Relaxed structures from a DFT study of Mg on B's site at the coherent twin boundary on (111) in BP (F-43m); a rotation twin

They can include metastable forms, forms that only their symmetry keeps from distorting, and reference structures, such as a clean host or a free molecule. Many lattices were held, and may come from another functional. Learned potentials proposed many of the starting structures, and made any amorphous part.

A periodic cell with the fault and a point defect at one site (167 B, 1 Mg and 168 P atoms, charge -1), relaxed in r2SCAN:
336
Lattice="9.6139 -5.5506 0 0 11.1011 0 0 0 36.678" pbc="T T T"
P 9.612 -5.549 1.931
P 4.793 -2.767 1.909
P 8.006 -2.774 1.922
P 3.205 0.005 1.922
P 6.407 0.002 1.927
P 9.612 -0.012 1.909
P 1.604 2.777 1.922
P 4.817 2.784 1.909
P 8.011 2.774 1.922
P 3.203 5.552 1.927
P 6.406 5.556 1.922
P 1.598 8.324 1.922
B 6.386 -3.686 2.55
B 3.224 1.864 2.55
B 9.612 -3.696 2.581
B 1.603 -0.925 2.581
B 4.803 -0.921 2.577
B 8.009 -0.927 2.577
B 9.612 1.827 2.55
B 6.41 1.853 2.577
B 1.601 4.624 2.577
B 4.808 4.629 2.577
B 8.008 4.626 2.58
B 3.2 7.404 2.577
P 6.386 -3.686 4.498
P 9.612 -3.697 4.545
P 1.602 -0.924 4.545
P 4.803 -0.92 4.543
P 8.008 -0.927 4.543
P 9.612 1.827 4.498
P 3.225 1.864 4.498
P 6.411 1.852 4.543
P 1.603 4.624 4.543
P 4.807 4.63 4.543
P 8.008 4.626 4.545
P 3.199 7.402 4.543
B 7.967 -4.599 5.144
B 1.644 0.952 5.144
B 9.612 3.652 5.144
B 3.203 -1.849 5.201
B 6.402 -1.846 5.195
B 9.613 -1.849 5.201
B 4.811 0.93 5.195
B 8.01 0.92 5.195
B 3.209 3.705 5.195
B 6.408 3.702 5.201
B 1.6 6.471 5.195
B 4.8 6.481 5.195
P 7.771 -4.486 7.063
P 1.841 1.065 7.063
P 9.613 3.424 7.063
P 9.613 -1.854 7.168
P 3.199 -1.847 7.168
P 6.382 -1.814 7.17
P 4.849 0.931 7.17
P 7.993 0.886 7.17
P 3.23 3.736 7.17
P 6.412 3.704 7.168
P 1.618 6.437 7.17
P 4.762 6.482 7.17
B 4.8 -2.771 7.819
B 7.964 -2.72 7.816
B 3.275 0.015 7.817
B 6.408 0.001 7.818
B 9.613 -0.006 7.819
B 7.987 2.708 7.817
B 1.649 2.831 7.817
B 4.813 2.78 7.819
B 3.204 5.552 7.818
B 6.338 5.565 7.816
B 1.625 8.259 7.817
Mg 9.613 -5.55 7.858
P 4.805 -2.774 9.811
P 8.004 -2.778 9.814
P 3.206 0.008 9.814
P 6.409 0 9.813
P 1.61 2.773 9.814
P 4.809 2.777 9.811
P 8.018 2.77 9.814
P 0 5.548 9.811
P 3.205 5.551 9.813
P 6.408 5.559 9.814
P 1.596 8.321 9.814
P 0.001 0 10.138
B 7.979 -4.607 10.545
B 3.202 -1.849 10.469
B 6.407 -1.85 10.478
B 1.636 0.944 10.546
B 4.809 0.927 10.478
B 8.012 0.924 10.479
B 0 3.698 10.469
B 3.207 3.701 10.478
B 6.412 3.702 10.469
B 1.602 6.474 10.478
B 4.806 6.477 10.478
B 0 9.213 10.546
P 6.406 -1.85 12.443
P 3.204 -1.85 12.435
P 4.81 0.928 12.443
P 8.014 0.921 12.443
P 0.001 3.698 12.435
P 3.21 3.701 12.443
P 6.411 3.701 12.435
P 1.601 6.472 12.443
P 4.805 6.479 12.443
P 7.981 -4.608 12.48
P 1.635 0.943 12.481
P 0.001 9.214 12.481
B 6.392 -3.69 13.128
B 1.606 -0.927 13.103
B 4.806 -0.923 13.094
B 8.011 -0.928 13.094
B 0.001 1.853 13.103
B 3.224 1.86 13.129
B 6.413 1.85 13.094
B 1.604 4.622 13.094
B 4.809 4.627 13.094
B 8.009 4.623 13.103
B 0.001 7.379 13.128
B 3.203 7.401 13.094
P 6.399 -3.694 15.076
P 1.606 -0.927 15.061
P 4.807 -0.925 15.058
P 8.013 -0.928 15.058
P 0.002 1.852 15.061
P 3.218 1.856 15.076
P 6.412 1.851 15.058
P 1.604 4.623 15.058
P 4.81 4.626 15.058
P 8.011 4.624 15.061
P 0.001 7.387 15.076
P 3.205 7.401 15.058
B 4.801 -2.772 15.723
B 8.011 -2.775 15.718
B 0.002 -0.001 15.712
B 3.208 0.001 15.717
B 6.411 -0.001 15.711
B 1.606 2.775 15.717
B 4.815 2.779 15.723
B 8.013 2.772 15.717
B 0.001 5.542 15.723
B 3.206 5.55 15.711
B 6.409 5.551 15.717
B 1.603 8.323 15.717
P 4.804 -2.774 17.679
P 8.013 -2.776 17.676
P 0.002 -0.001 17.673
P 3.207 -0.001 17.676
P 6.411 -0.001 17.672
P 1.605 2.775 17.676
P 4.813 2.777 17.679
P 8.013 2.774 17.676
P 0.002 5.544 17.679
P 3.207 5.55 17.672
P 6.411 5.55 17.676
P 1.605 8.324 17.676
B 8.013 -4.626 18.328
B 3.205 -1.85 18.333
B 6.41 -1.851 18.329
B 1.604 0.924 18.328
B 4.81 0.925 18.329
B 8.013 0.923 18.329
B 0.002 3.697 18.333
B 3.208 3.7 18.329
B 6.413 3.7 18.333
B 1.604 6.473 18.329
B 4.808 6.475 18.329
B 0.002 9.25 18.328
P 8.014 -4.627 20.288
P 3.206 -1.851 20.29
P 6.411 -1.851 20.288
P 1.604 0.924 20.288
P 4.81 0.924 20.288
P 8.013 0.924 20.288
P 0.002 3.698 20.29
P 3.207 3.7 20.288
P 6.413 3.7 20.29
P 1.605 6.474 20.288
P 4.808 6.475 20.288
P 0.002 9.25 20.288
B 6.411 -3.701 20.941
B 1.604 -0.926 20.943
B 4.808 -0.926 20.942
B 8.013 -0.926 20.942
B 0.002 1.849 20.943
B 3.207 1.849 20.941
B 6.411 1.849 20.942
B 1.604 4.624 20.942
B 4.809 4.625 20.942
B 8.014 4.625 20.943
B 0.002 7.4 20.941
B 3.206 7.4 20.942
P 6.411 -3.701 22.9
P 1.604 -0.926 22.901
P 4.809 -0.926 22.901
P 8.013 -0.926 22.901
P 0.002 1.849 22.901
P 3.206 1.85 22.9
P 6.411 1.85 22.901
P 1.604 4.625 22.901
P 4.809 4.625 22.901
P 8.014 4.625 22.901
P 0.002 7.4 22.9
P 3.206 7.4 22.901
B 4.808 -2.776 23.554
B 8.013 -2.776 23.554
B 0.001 -0.001 23.555
B 3.206 0 23.554
B 6.411 0 23.554
B 1.604 2.775 23.554
B 4.808 2.775 23.554
B 8.013 2.775 23.554
B 0.001 5.55 23.554
B 3.206 5.55 23.554
B 6.411 5.55 23.554
B 1.604 8.325 23.554
P 4.808 -2.775 25.512
P 8.012 -2.775 25.512
P 0.001 0 25.512
P 3.206 0 25.512
P 6.41 0 25.512
P 1.603 2.775 25.512
P 4.808 2.775 25.512
P 8.013 2.775 25.512
P 0.001 5.55 25.512
P 3.206 5.551 25.512
P 6.41 5.551 25.512
P 1.603 8.326 25.512
B 8.012 -4.625 26.166
B 3.205 -1.85 26.166
B 6.41 -1.85 26.166
B 1.603 0.925 26.166
B 4.808 0.925 26.166
B 8.012 0.925 26.166
B 0.001 3.7 26.166
B 3.205 3.701 26.166
B 6.41 3.701 26.166
B 1.603 6.476 26.166
B 4.808 6.476 26.166
B 0.001 9.251 26.166
P 8.011 -4.625 28.148
P 3.204 -1.849 28.149
P 6.409 -1.85 28.149
P 1.602 0.926 28.148
P 4.807 0.926 28.149
P 8.011 0.926 28.149
P 0 3.701 28.149
P 3.204 3.701 28.149
P 6.409 3.701 28.149
P 1.602 6.476 28.149
P 4.807 6.476 28.149
P 0 9.252 28.148
B 4.807 -2.774 28.806
B 8.011 -2.775 28.806
B 0 0.001 28.805
B 3.204 0.001 28.806
B 6.409 0.001 28.806
B 1.602 2.776 28.806
B 4.806 2.776 28.806
B 8.011 2.776 28.806
B 0 5.551 28.806
B 3.204 5.551 28.806
B 6.409 5.552 28.806
B 1.602 8.327 28.806
P 4.806 -2.774 30.763
P 8.011 -2.774 30.763
P -0.001 0.001 30.761
P 3.204 0.001 30.763
P 6.408 0.001 30.763
P 9.613 0.001 30.763
P 1.601 2.776 30.763
P 4.806 2.776 30.763
P 8.011 2.777 30.763
P 3.204 5.552 30.763
P 6.408 5.552 30.763
P 1.601 8.327 30.763
B 6.408 -3.699 31.416
B 9.613 -3.7 31.414
B 1.601 -0.923 31.414
B 4.806 -0.924 31.415
B 8.01 -0.924 31.415
B 3.203 1.851 31.416
B 6.408 1.851 31.415
B 9.613 1.852 31.416
B 1.601 4.627 31.415
B 4.806 4.627 31.415
B 8.011 4.627 31.414
B 3.204 7.402 31.415
P 6.408 -3.699 33.376
P 9.612 -3.7 33.374
P 1.6 -0.923 33.373
P 4.805 -0.923 33.374
P 8.01 -0.924 33.374
P 3.203 1.852 33.376
P 6.408 1.852 33.374
P 9.612 1.852 33.376
P 1.601 4.627 33.374
P 4.805 4.627 33.374
P 8.011 4.628 33.373
P 3.203 7.403 33.374
B 8.01 -4.624 34.028
B 9.612 -1.851 34.023
B 3.201 -1.847 34.023
B 6.407 -1.848 34.027
B 1.6 0.927 34.028
B 4.806 0.927 34.027
B 8.01 0.926 34.027
B 3.203 3.703 34.027
B 6.41 3.703 34.023
B 9.612 3.703 34.028
B 1.601 6.477 34.027
B 4.805 6.477 34.027
P 8.01 -4.624 35.989
P 9.612 -1.852 35.981
P 3.199 -1.846 35.981
P 6.406 -1.848 35.987
P 1.6 0.927 35.989
P 4.806 0.928 35.987
P 8.01 0.925 35.987
P 3.204 3.703 35.987
P 6.411 3.704 35.981
P 9.612 3.702 35.989
P 1.6 6.476 35.987
P 4.804 6.478 35.987
B 9.612 -5.549 36.645
B 4.798 -2.769 36.631
B 8.01 -2.773 36.638
B 3.203 0.002 36.638
B 6.407 0.002 36.642
B 9.612 -0.007 36.631
B 1.601 2.778 36.638
B 4.813 2.782 36.631
B 8.01 2.777 36.638
B 3.203 5.553 36.642
B 6.407 5.552 36.638
B 1.601 8.327 36.638

A periodic cell with the fault and a point defect at one site (167 B, 1 Mg and 168 P atoms, charge -1), relaxed in r2SCAN:
336
Lattice="9.6139 -5.5506 0 0 11.1011 0 0 0 36.678" pbc="T T T"
P 9.613 -5.549 1.929
P 4.804 -2.774 1.924
P 8.009 -2.773 1.927
P 3.203 0.001 1.929
P 6.407 0.003 1.924
P 9.612 0 1.924
P 1.601 2.776 1.929
P 4.807 2.777 1.927
P 8.012 2.777 1.924
P 3.204 5.55 1.924
P 6.409 5.553 1.924
P 1.601 8.326 1.927
B 6.405 -3.697 2.575
B 9.612 -3.699 2.582
B 1.601 -0.925 2.582
B 4.806 -0.924 2.578
B 8.007 -0.922 2.575
B 9.613 1.848 2.575
B 3.204 1.852 2.582
B 6.411 1.854 2.575
B 1.601 4.628 2.578
B 4.809 4.629 2.575
B 8.01 4.626 2.578
B 3.203 7.398 2.575
P 6.403 -3.696 4.535
P 9.611 -3.698 4.544
P 4.807 -0.925 4.539
P 8.005 -0.921 4.535
P 9.612 1.846 4.535
P 3.205 1.852 4.544
P 6.413 1.855 4.535
P 1.601 4.628 4.539
P 4.811 4.63 4.535
P 8.009 4.626 4.539
P 3.203 7.396 4.535
P 1.601 10.175 4.544
B 6.407 -1.848 5.196
B 9.603 -1.842 5.183
B 1.601 0.926 5.203
B 4.817 0.931 5.182
B 8.01 0.926 5.192
B 3.213 3.709 5.182
B 6.409 3.702 5.196
B 9.611 3.69 5.182
B 1.601 6.476 5.196
B 4.806 6.477 5.192
B 7.999 6.482 5.182
B 3.205 9.24 5.182
P 9.605 -1.834 7.136
P 4.822 0.925 7.136
P 3.21 3.716 7.136
P 9.603 3.688 7.136
P 7.993 6.476 7.136
P 3.213 9.238 7.136
P 6.411 -1.85 7.164
P 1.601 0.926 7.169
P 8.01 0.927 7.157
P 6.405 3.7 7.164
P 1.601 6.48 7.163
P 4.805 6.477 7.157
B 8.016 -2.777 7.809
B 3.246 -0.023 7.761
B 6.418 0.001 7.82
B 9.608 0.01 7.819
B 1.601 2.825 7.761
B 4.8 2.773 7.809
B 8.005 2.768 7.82
B 9.57 5.528 7.761
B 3.208 5.56 7.819
B 6.398 5.552 7.819
B 1.601 8.333 7.809
B 4.811 8.319 7.819
P 3.464 -0.149 9.689
P 1.601 3.076 9.689
P 9.353 5.402 9.689
P 8.013 -2.776 9.8
P 6.455 0 9.815
P 9.591 0.042 9.815
P 7.987 2.737 9.815
P 4.803 2.775 9.8
P 3.226 5.592 9.815
P 6.362 5.55 9.815
P 1.602 8.33 9.8
P 4.83 8.287 9.815
Mg 1.602 0.926 10.447
B 6.414 -1.852 10.462
B 9.585 -1.784 10.458
B 4.877 0.918 10.458
B 8.011 0.926 10.473
B 9.57 3.645 10.458
B 6.403 3.698 10.462
B 3.232 3.767 10.458
B 1.602 6.483 10.462
B 4.806 6.476 10.473
B 7.94 6.468 10.458
B 3.246 9.195 10.458
P 6.414 -1.852 12.429
P 3.207 -1.85 12.43
P 4.808 0.924 12.43
P 8.012 0.926 12.436
P 0 3.704 12.431
P 3.203 3.703 12.431
P 6.404 3.698 12.429
P 9.611 3.701 12.43
P 1.602 6.482 12.429
P 4.807 6.476 12.436
P 8.01 6.475 12.43
P 1.602 0.926 12.728
B 6.41 -3.701 13.091
B 4.81 -0.926 13.085
B 8.013 -0.925 13.091
B 6.408 1.849 13.091
B 1.602 4.63 13.085
B 4.805 4.625 13.091
B 8.008 4.624 13.085
B -0.001 7.403 13.091
B 3.205 7.403 13.091
B 9.582 -3.682 13.151
B 3.235 1.868 13.152
B 1.602 10.141 13.151
P 6.409 -3.698 15.059
P 9.583 -3.682 15.09
P 4.808 -0.926 15.051
P 8.01 -0.925 15.059
P 3.235 1.868 15.09
P 6.41 1.853 15.059
P 1.603 4.627 15.051
P 4.81 4.625 15.059
P 8.011 4.625 15.051
P 0.002 7.399 15.058
P 3.203 7.399 15.058
P 1.602 10.141 15.09
B 4.806 -2.776 15.71
B 7.995 -2.766 15.743
B 3.208 -0.002 15.715
B 6.409 0.001 15.71
B 1.602 2.779 15.715
B 4.824 2.785 15.743
B 8.013 2.775 15.71
B -0.001 5.55 15.71
B 3.206 5.549 15.71
B 9.611 5.549 15.715
B 6.41 5.552 15.71
B 1.603 8.307 15.743
P 4.806 -2.775 17.674
P 8.002 -2.77 17.69
P 3.207 -0.001 17.675
P 6.409 0 17.674
P 1.603 2.777 17.675
P 4.818 2.781 17.69
P 8.013 2.776 17.674
P 0.001 5.549 17.674
P 3.205 5.549 17.674
P 9.612 5.549 17.675
P 6.411 5.551 17.674
P 1.603 8.313 17.69
B 8.01 -4.625 18.332
B 6.403 -1.847 18.339
B 9.613 -1.85 18.332
B 1.603 0.925 18.326
B 4.809 0.926 18.332
B 8.012 0.925 18.328
B 3.207 3.701 18.332
B 6.416 3.703 18.339
B 1.603 6.468 18.339
B 4.807 6.475 18.327
B 0.001 9.249 18.332
B 3.205 9.249 18.332
P 3.206 -1.851 20.291
P 6.406 -1.848 20.294
P 1.603 0.925 20.287
P 4.808 0.924 20.291
P 8.012 0.924 20.288
P 0.001 3.7 20.291
P 3.205 3.7 20.291
P 6.414 3.702 20.295
P 1.603 6.47 20.295
P 4.807 6.475 20.288
P 8.011 6.475 20.291
P 0 9.25 20.291
B 6.409 -3.7 20.944
B 1.603 -0.926 20.943
B 4.806 -0.925 20.949
B 8.011 -0.925 20.944
B 0 1.849 20.943
B 3.205 1.849 20.943
B 6.411 1.85 20.945
B 1.603 4.623 20.949
B 4.808 4.625 20.944
B 8.014 4.626 20.949
B 0 7.399 20.944
B 3.205 7.399 20.944
P 6.409 -3.701 22.904
P 1.603 -0.925 22.903
P 4.806 -0.925 22.906
P 8.012 -0.925 22.904
P 0.001 1.849 22.903
P 3.205 1.849 22.903
P 6.41 1.85 22.904
P 1.603 4.624 22.906
P 4.807 4.625 22.904
P 8.013 4.625 22.906
P 0 7.4 22.904
P 3.205 7.4 22.903
B 4.807 -2.776 23.558
B 8.012 -2.776 23.557
B 0.001 0 23.558
B 3.204 0 23.558
B 6.41 0 23.558
B 1.603 2.774 23.558
B 4.807 2.775 23.557
B 8.012 2.774 23.558
B 0 5.55 23.558
B 3.205 5.55 23.558
B 6.409 5.55 23.558
B 1.603 8.325 23.557
P 4.807 -2.776 25.516
P 8.012 -2.776 25.515
P 0.001 0 25.516
P 3.205 0 25.516
P 6.41 0 25.516
P 1.603 2.774 25.516
P 4.807 2.775 25.515
P 8.012 2.775 25.516
P 0 5.55 25.516
P 3.205 5.55 25.516
P 6.41 5.55 25.516
P 1.603 8.326 25.515
B 8.012 -4.626 26.17
B 3.205 -1.851 26.17
B 6.41 -1.851 26.17
B 1.603 0.925 26.171
B 4.807 0.925 26.17
B 8.012 0.925 26.171
B 0 3.7 26.17
B 3.205 3.7 26.17
B 6.409 3.7 26.17
B 1.603 6.476 26.17
B 4.807 6.475 26.171
B 0 9.251 26.17
P 8.012 -4.626 28.153
P 3.205 -1.85 28.153
P 6.41 -1.851 28.153
P 1.603 0.925 28.153
P 4.807 0.925 28.153
P 8.012 0.925 28.153
P 0 3.7 28.153
P 3.205 3.7 28.153
P 6.41 3.7 28.153
P 1.603 6.475 28.153
P 4.807 6.475 28.153
P 0 9.251 28.153
B 4.807 -2.775 28.811
B 8.012 -2.775 28.811
B 0 0 28.811
B 3.205 0 28.811
B 6.41 0 28.811
B 1.603 2.775 28.811
B 4.807 2.775 28.811
B 8.012 2.775 28.811
B 0.001 5.55 28.811
B 3.205 5.55 28.811
B 6.41 5.55 28.811
B 1.603 8.326 28.811
P 4.807 -2.775 30.768
P 8.012 -2.775 30.768
P 0 0 30.768
P 3.205 0 30.768
P 6.41 0 30.768
P 1.603 2.775 30.768
P 4.807 2.775 30.768
P 8.012 2.775 30.768
P 0 5.55 30.768
P 3.205 5.551 30.768
P 6.41 5.551 30.768
P 1.603 8.326 30.768
B 6.41 -3.7 31.42
B 1.603 -0.925 31.42
B 4.807 -0.925 31.42
B 8.012 -0.925 31.42
B 0.001 1.85 31.42
B 3.205 1.85 31.42
B 6.41 1.85 31.42
B 1.603 4.626 31.42
B 4.807 4.626 31.42
B 8.012 4.626 31.42
B 0.001 7.401 31.42
B 3.205 7.401 31.42
P 6.409 -3.7 33.38
P 1.602 -0.924 33.38
P 4.807 -0.924 33.38
P 8.012 -0.925 33.38
P 0 1.851 33.38
P 3.204 1.851 33.38
P 6.409 1.851 33.38
P 1.602 4.626 33.38
P 4.807 4.626 33.38
P 8.012 4.626 33.38
P 0 7.402 33.38
P 3.204 7.401 33.38
B 8.012 -4.625 34.032
B 3.204 -1.849 34.032
B 6.409 -1.849 34.032
B 1.602 0.926 34.033
B 4.807 0.926 34.032
B 8.012 0.926 34.032
B 0 3.701 34.032
B 3.205 3.701 34.032
B 6.409 3.701 34.032
B 1.602 6.476 34.032
B 4.807 6.476 34.032
B 0 9.252 34.032
P 8.011 -4.624 35.992
P 3.203 -1.849 35.992
P 6.408 -1.849 35.992
P 1.602 0.926 35.993
P 4.806 0.926 35.992
P 8.011 0.926 35.992
P -0.001 3.701 35.992
P 3.204 3.701 35.992
P 6.409 3.702 35.992
P 1.602 6.477 35.992
P 4.806 6.477 35.991
P 0 9.252 35.992
B 4.805 -2.774 36.643
B 8.011 -2.774 36.644
B 0 0.001 36.646
B 3.204 0.001 36.646
B 6.408 0.002 36.643
B 1.602 2.776 36.646
B 4.806 2.776 36.644
B 8.012 2.777 36.643
B -0.001 5.551 36.643
B 3.204 5.551 36.643
B 6.409 5.552 36.643
B 1.602 8.327 36.644

A periodic cell with the fault and a point defect at one site (167 B, 1 Mg and 168 P atoms, charge -1), relaxed in r2SCAN:
336
Lattice="9.6139 -5.5506 0 0 11.1011 0 0 0 36.678" pbc="T T T"
P 7.989 -2.763 1.878
P 3.208 -0.002 1.927
P 6.408 0.002 1.927
P 9.612 -0.003 1.927
P 1.603 2.777 1.927
P 4.831 2.788 1.878
P 8.016 2.774 1.927
P 3.207 5.547 1.927
P 9.612 5.548 1.927
P 6.411 5.553 1.927
P 1.603 8.299 1.878
P 4.804 8.325 1.927
B 9.568 -3.674 2.523
B 3.251 1.876 2.523
B 1.603 10.123 2.523
B 6.405 -3.698 2.579
B 4.808 -0.926 2.584
B 8.007 -0.923 2.579
B 6.415 1.853 2.579
B 1.603 4.625 2.583
B 4.813 4.627 2.579
B 8.012 4.625 2.584
B 0.001 7.394 2.579
B 3.205 7.394 2.579
P 9.359 -3.554 4.441
P 3.46 1.997 4.441
P 1.603 9.881 4.441
P 4.806 -0.925 4.552
P 7.988 -0.891 4.556
P 9.596 1.811 4.556
P 6.452 1.854 4.556
P 1.603 4.623 4.552
P 8.014 4.626 4.552
P 4.832 4.66 4.556
P 3.223 7.362 4.556
P 6.367 7.404 4.556
B 6.405 -1.848 5.205
B 9.571 -1.794 5.202
Mg 1.603 0.925 5.163
B 4.879 0.934 5.202
B 8.012 0.925 5.201
B 9.587 3.634 5.202
B 6.415 3.703 5.205
B 3.249 3.757 5.202
B 1.603 6.469 5.205
B 4.807 6.475 5.201
B 7.941 6.484 5.202
B 3.233 9.185 5.202
P 8.013 -4.623 7.177
P 9.613 -1.853 7.177
P 6.405 -1.848 7.174
P 4.806 0.928 7.177
P 8.012 0.925 7.17
P 3.207 3.698 7.177
P 6.414 3.703 7.174
P 1.602 6.47 7.174
P 4.807 6.475 7.17
P 0.003 9.25 7.177
P 3.202 9.25 7.177
P 1.603 0.925 7.429
B 8.009 -2.774 7.834
B 6.409 0.003 7.833
B 9.611 -0.003 7.832
B 4.811 2.777 7.834
B 8.015 2.774 7.832
B 3.208 5.548 7.832
B 6.41 5.554 7.832
B 1.603 8.322 7.834
B 4.804 8.324 7.833
B 3.226 -0.012 7.896
B 1.603 2.799 7.895
B 9.594 5.539 7.896
P 4.809 -2.777 9.823
P 8.014 -2.776 9.825
P 6.412 0 9.823
P 9.613 0.002 9.823
P 4.805 2.774 9.825
P 8.01 2.773 9.823
P 3.206 5.553 9.823
P 6.407 5.551 9.823
P 1.603 8.328 9.825
P 3.228 -0.013 9.865
P 1.603 2.802 9.865
P 9.592 5.538 9.865
B 6.411 -1.851 10.483
B 9.608 -1.841 10.502
B 1.603 0.925 10.497
B 4.818 0.927 10.502
B 8.012 0.925 10.484
B 3.211 3.71 10.502
B 6.408 3.7 10.483
B 9.61 3.691 10.502
B 1.602 6.478 10.483
B 4.807 6.476 10.484
B 8.001 6.477 10.502
B 3.209 9.241 10.502
P 6.409 -1.849 12.444
P 8.011 0.926 12.444
P 6.41 3.701 12.444
P 1.602 6.476 12.444
P 4.807 6.476 12.445
P 8.005 -4.622 12.453
P 9.608 -1.846 12.453
P 1.602 0.926 12.45
P 4.813 0.929 12.453
P 3.211 3.705 12.453
P 0 9.244 12.453
P 3.205 9.244 12.453
B 6.406 -3.698 13.104
B 9.612 -3.698 13.102
B 4.808 -0.925 13.101
B 8.008 -0.923 13.104
B 3.207 1.852 13.102
B 6.413 1.853 13.104
B 1.602 4.627 13.101
B 4.81 4.628 13.104
B 8.011 4.626 13.101
B 0 7.397 13.104
B 3.204 7.397 13.104
B 1.602 10.174 13.102
P 6.407 -3.698 15.062
P 9.613 -3.699 15.06
P 1.602 -0.925 15.06
P 4.807 -0.924 15.06
P 8.009 -0.923 15.062
P 3.205 1.852 15.06
P 6.411 1.852 15.062
P 1.602 4.627 15.06
P 4.809 4.628 15.062
P 8.011 4.626 15.06
P 0 7.399 15.061
P 3.204 7.399 15.062
B 4.805 -2.774 15.715
B 8.01 -2.774 15.714
B -0.001 0.001 15.713
B 3.204 0.001 15.713
B 6.408 0.002 15.715
B 1.602 2.777 15.713
B 4.808 2.777 15.714
B 8.012 2.776 15.715
B -0.001 5.55 15.715
B 3.205 5.55 15.715
B 6.41 5.552 15.715
B 1.602 8.325 15.714
P 4.806 -2.774 17.673
P 8.011 -2.774 17.673
P 0 0.001 17.672
P 3.204 0.001 17.672
P 6.408 0.001 17.673
P 1.602 2.776 17.672
P 4.807 2.777 17.673
P 8.012 2.777 17.673
P -0.001 5.551 17.673
P 3.204 5.551 17.673
P 6.409 5.552 17.673
P 1.602 8.327 17.673
B 8.011 -4.624 18.327
B 3.204 -1.849 18.327
B 6.408 -1.849 18.326
B 1.602 0.926 18.326
B 4.806 0.926 18.327
B 8.011 0.926 18.326
B -0.001 3.701 18.326
B 3.204 3.701 18.327
B 6.409 3.702 18.326
B 1.602 6.476 18.326
B 4.806 6.477 18.326
B 0 9.252 18.327
P 8.011 -4.624 20.285
P 3.204 -1.849 20.285
P 6.409 -1.849 20.285
P 1.602 0.926 20.285
P 4.806 0.926 20.285
P 8.011 0.926 20.285
P 0 3.701 20.285
P 3.204 3.702 20.285
P 6.409 3.702 20.285
P 1.602 6.477 20.285
P 4.806 6.477 20.285
P 0 9.252 20.285
B 6.409 -3.699 20.938
B 1.602 -0.924 20.938
B 4.806 -0.924 20.938
B 8.011 -0.924 20.938
B -0.001 1.851 20.938
B 3.204 1.851 20.938
B 6.408 1.851 20.938
B 1.602 4.627 20.938
B 4.806 4.627 20.938
B 8.011 4.627 20.938
B -0.001 7.402 20.938
B 3.204 7.402 20.938
P 6.409 -3.699 22.897
P 1.602 -0.924 22.897
P 4.807 -0.924 22.897
P 8.011 -0.924 22.897
P 0 1.851 22.897
P 3.204 1.851 22.897
P 6.409 1.851 22.897
P 1.602 4.627 22.897
P 4.806 4.627 22.897
P 8.011 4.627 22.897
P 0 7.402 22.897
P 3.204 7.402 22.897
B 4.807 -2.774 23.55
B 8.011 -2.774 23.549
B -0.001 0.001 23.549
B 3.204 0.001 23.55
B 6.409 0.001 23.549
B 1.602 2.777 23.549
B 4.806 2.776 23.549
B 8.011 2.776 23.549
B 0 5.552 23.549
B 3.204 5.552 23.549
B 6.409 5.552 23.549
B 1.602 8.327 23.55
P 4.807 -2.774 25.507
P 8.011 -2.774 25.507
P 0 0.001 25.507
P 3.204 0.001 25.507
P 6.409 0.001 25.507
P 1.602 2.777 25.507
P 4.807 2.776 25.507
P 8.011 2.776 25.507
P 0 5.552 25.507
P 3.204 5.552 25.507
P 6.409 5.552 25.507
P 1.602 8.327 25.507
B 8.011 -4.624 26.161
B 3.204 -1.849 26.161
B 6.409 -1.849 26.161
B 1.602 0.926 26.16
B 4.807 0.926 26.161
B 8.011 0.926 26.161
B 0 3.701 26.161
B 3.204 3.701 26.161
B 6.409 3.701 26.161
B 1.602 6.477 26.161
B 4.807 6.477 26.161
B 0 9.252 26.161
P 8.011 -4.625 28.144
P 3.204 -1.849 28.144
P 6.409 -1.85 28.144
P 1.602 0.926 28.142
P 4.807 0.926 28.144
P 8.011 0.926 28.143
P 0 3.701 28.144
P 3.205 3.701 28.144
P 6.409 3.701 28.144
P 1.602 6.477 28.144
P 4.807 6.476 28.143
P 0 9.252 28.144
B 4.807 -2.775 28.801
B 8.012 -2.775 28.802
B 0.001 0.001 28.8
B 3.204 0.001 28.8
B 6.409 0.001 28.801
B 1.602 2.775 28.8
B 4.807 2.776 28.802
B 8.012 2.776 28.801
B 0 5.551 28.801
B 3.205 5.551 28.801
B 6.409 5.551 28.801
B 1.602 8.327 28.802
P 4.806 -2.775 30.758
P 8.011 -2.775 30.759
P 0.001 0.001 30.757
P 3.203 0.001 30.757
P 6.409 0.001 30.757
P 1.602 2.774 30.757
P 4.807 2.775 30.759
P 8.012 2.776 30.757
P 0 5.55 30.757
P 3.205 5.55 30.757
P 6.409 5.551 30.757
P 1.602 8.326 30.76
B 6.409 -3.7 31.41
B 1.602 -0.924 31.411
B 4.805 -0.924 31.406
B 8.011 -0.924 31.41
B 0 1.85 31.411
B 3.204 1.85 31.411
B 6.41 1.85 31.41
B 1.602 4.623 31.406
B 4.807 4.626 31.41
B 8.014 4.627 31.406
B 0 7.4 31.41
B 3.205 7.4 31.41
P 6.408 -3.699 33.37
P 1.602 -0.925 33.373
P 4.803 -0.923 33.363
P 8.01 -0.925 33.37
P 0 1.85 33.372
P 3.204 1.85 33.372
P 6.411 1.851 33.37
P 1.602 4.621 33.363
P 4.809 4.626 33.37
P 8.015 4.627 33.363
P 0 7.399 33.37
P 3.204 7.399 33.37
B 8.011 -4.626 34.021
B 3.205 -1.851 34.021
B 6.401 -1.846 34.013
B 1.602 0.925 34.027
B 4.808 0.925 34.021
B 8.012 0.925 34.024
B 0 3.701 34.021
B 3.205 3.701 34.021
B 6.418 3.705 34.013
B 1.603 6.466 34.013
B 4.807 6.475 34.024
B 0 9.25 34.021
P 8.009 -4.623 35.982
P 9.61 -1.85 35.982
P 6.397 -1.843 35.969
P 1.602 0.925 35.992
P 4.81 0.928 35.982
P 8.012 0.925 35.988
P 3.209 3.7 35.982
P 6.422 3.707 35.969
P 1.603 6.461 35.969
P 4.807 6.475 35.988
P 0.002 9.247 35.982
P 3.203 9.247 35.982
B 4.804 -2.775 36.638
B 7.989 -2.763 36.608
B 3.207 -0.002 36.641
B 6.407 0.002 36.638
B 1.603 2.778 36.64
B 4.83 2.788 36.608
B 8.015 2.776 36.638
B 0 5.547 36.638
B 3.206 5.547 36.638
B 9.612 5.549 36.641
B 6.412 5.552 36.638
B 1.603 8.299 36.609
